Relaxed crystal structures

RuIrSe4 (P-3m1), relaxed in r2SCAN+rVV10:
{"group": "P-3m1", "cell": {"a": 3.78, "c": 10.33}, "sites": [["Ru", "1a", 0, 0, 0], ["Ir", "1b", 0, 0, 0.5], ["Se", "2d", "1/3", "2/3", 0.1137], ["Se", "2d", "1/3", "2/3", 0.3838]]}

RuIrSe4 (P21/c), relaxed in r2SCAN+rVV10:
{"group": "P2_1/c", "cell": {"a": 5.978, "b": 5.981, "c": 5.98, "beta": 89.87}, "sites": [["Ru", "2a", 0, 0, 0], ["Ir", "2d", 0.5, 0, 0.5], ["Se", "4e", 0.3699, 0.3738, 0.3739], ["Se", "4e", 0.8774, 0.1264, 0.6266]]}

RuIrSe4 (Pnma), relaxed in r2SCAN+rVV10:
{"group": "Pnma", "cell": {"a": 40.571, "b": 3.75, "c": 5.962}, "sites": [["Ir", "4c", 0.0396, 0.25, 0.5707], ["Ir", "4c", 0.1009, 0.75, 0.0579], ["Ru", "4c", 0.1596, 0.25, 0.5616], ["Ru", "4c", 0.2199, 0.75, 0.0611], ["Se", "4c", 0.9956, 0.25, 0.2742], ["Se", "4c", 0.0631, 0.25, 0.9518], ["Se", "4c", 0.072, 0.75, 0.4293], ["Se", "4c", 0.124, 0.75, 0.6824], ["Se", "4c", 0.135, 0.25, 0.1877], ["Se", "4c", 0.1849, 0.25, 0.934], ["Se", "4c", 0.1947, 0.75, 0.4356], ["Se", "4c", 0.2451, 0.75, 0.6874]]}

RuIrSe4 (Pnma), relaxed in r2SCAN+rVV10:
{"group": "Pnma", "cell": {"a": 20.392, "b": 3.752, "c": 5.987}, "sites": [["Ir", "4c", 0.0726, 0.25, 0.6128], ["Ru", "4c", 0.1903, 0.75, 0.1106], ["Se", "4c", 1.0029, 0.25, 0.2723], ["Se", "4c", 0.1199, 0.25, 0.9883], ["Se", "4c", 0.1399, 0.75, 0.4828], ["Se", "4c", 0.2404, 0.75, 0.7388]]}

RuIrSe4 (P21/m), relaxed in r2SCAN+rVV10:
{"group": "P2_1/m", "cell": {"a": 20.424, "b": 3.759, "c": 5.989, "beta": 93.52}, "sites": [["Ir", "2e", 0.0785, 0.25, 0.5891], ["Ir", "2e", 0.1997, 0.75, 0.1027], ["Ru", "2e", 0.3173, 0.25, 0.6321], ["Ru", "2e", 0.4347, 0.75, 0.1489], ["Se", "2e", 0.9917, 0.25, 0.2733], ["Se", "2e", 0.1249, 0.25, 0.9792], ["Se", "2e", 0.143, 0.75, 0.462], ["Se", "2e", 0.2464, 0.75, 0.7375], ["Se", "2e", 0.2673, 0.25, 0.2477], ["Se", "2e", 0.3659, 0.25, 1.0149], ["Se", "2e", 0.3878, 0.75, 0.5156], ["Se", "2e", 0.487, 0.75, 0.7891]]}

RuIrSe4 (P2/m), relaxed in r2SCAN+rVV10:
{"group": "P2/m", "cell": {"a": 4.977, "b": 3.784, "c": 5.981, "beta": 90.41}, "sites": [["Ru", "1a", 0, 0, 0], ["Ir", "1h", 0.5, 0.5, 0.5], ["Se", "2m", 0.2182, 0, 0.3678], ["Se", "2n", 0.7196, 0.5, 0.1278]]}

RuIrSe4 (Pmn21), relaxed in r2SCAN+rVV10:
{"group": "Pmn2_1", "cell": {"a": 3.75, "b": 40.575, "c": 5.961}, "sites": [["Ir", "2a", 0, 0.0285, 0.9421], ["Ir", "2a", 0.5, 0.09, 0.4304], ["Ir", "2a", 0, 0.1692, 0.5712], ["Ir", "2a", 0.5, 0.2306, 0.0584], ["Ru", "2a", 0, 0.2892, 0.5621], ["Ru", "2a", 0.5, 0.3495, 0.0616], ["Ru", "2a", 0, 0.4097, 0.5619], ["Ru", "2a", 0.5, 0.4699, 0.0619], ["Se", "2a", 0, 0.0062, 0.3181], ["Se", "2a", 0, 0.0577, 0.573], ["Se", "2a", 0.5, 0.0665, 0.0487], ["Se", "2a", 0.5, 0.1341, 0.7264], ["Se", "2a", 0, 0.1252, 0.2747], ["Se", "2a", 0, 0.1927, 0.9523], ["Se", "2a", 0.5, 0.2017, 0.4297], ["Se", "2a", 0.5, 0.2536, 0.6828], ["Se", "2a", 0, 0.2646, 0.1882], ["Se", "2a", 0, 0.3146, 0.9345], ["Se", "2a", 0.5, 0.3244, 0.4361], ["Se", "2a", 0.5, 0.3747, 0.6879], ["Se", "2a", 0, 0.3846, 0.1881], ["Se", "2a", 0, 0.4349, 0.9359], ["Se", "2a", 0.5, 0.4448, 0.4358], ["Se", "2a", 0.5, 0.4951, 0.688]]}

IrSe2 (Pa-3), relaxed in r2SCAN+rVV10:
{"group": "Pa-3", "cell": {"a": 6.031}, "sites": [["Ir", "4a", 0, 0, 0], ["Se", "8c", 0.3695, 0.3695, 0.3695]]}

RuIrSe4 (Pnma), relaxed in r2SCAN:
{"group": "Pnma", "cell": {"a": 40.747, "b": 3.762, "c": 5.982}, "sites": [["Ir", "4c", 0.0396, 0.25, 0.5699], ["Ir", "4c", 0.101, 0.75, 0.0568], ["Ru", "4c", 0.1596, 0.25, 0.5608], ["Ru", "4c", 0.2199, 0.75, 0.0603], ["Se", "4c", 0.9954, 0.25, 0.2764], ["Se", "4c", 0.0634, 0.25, 0.9503], ["Se", "4c", 0.0721, 0.75, 0.4285], ["Se", "4c", 0.1241, 0.75, 0.6816], ["Se", "4c", 0.135, 0.25, 0.1868], ["Se", "4c", 0.185, 0.25, 0.9333], ["Se", "4c", 0.1947, 0.75, 0.4349], ["Se", "4c", 0.2451, 0.75, 0.6865]]}

RuIrSe4 (Pmn21), relaxed in r2SCAN+rVV10:
{"group": "Pmn2_1", "cell": {"a": 3.755, "b": 30.471, "c": 5.97}, "sites": [["Ru", "2a", 0, 0.04, -0.0006], ["Ru", "2a", 0, 0.2003, 0], ["Ru", "2a", 0, 0.8798, 0.9991], ["Ir", "2a", 0, 0.3602, 0.0044], ["Ir", "2a", 0, 0.5385, 0.3137], ["Ir", "2a", 0, 0.7213, 0.9951], ["Se", "2a", 0, 0.0065, 0.3731], ["Se", "2a", 0, 0.0736, 0.6256], ["Se", "2a", 0, 0.1665, 0.3719], ["Se", "2a", 0, 0.2333, 0.626], ["Se", "2a", 0, 0.3286, 0.3849], ["Se", "2a", 0, 0.4132, 0.6851], ["Se", "2a", 0, 0.5067, 0.9416], ["Se", "2a", 0, 0.5899, 0.6387], ["Se", "2a", 0, 0.6834, 0.3684], ["Se", "2a", 0, 0.7526, 0.621], ["Se", "2a", 0, 0.8464, 0.3735], ["Se", "2a", 0, 0.9135, 0.6255]]}
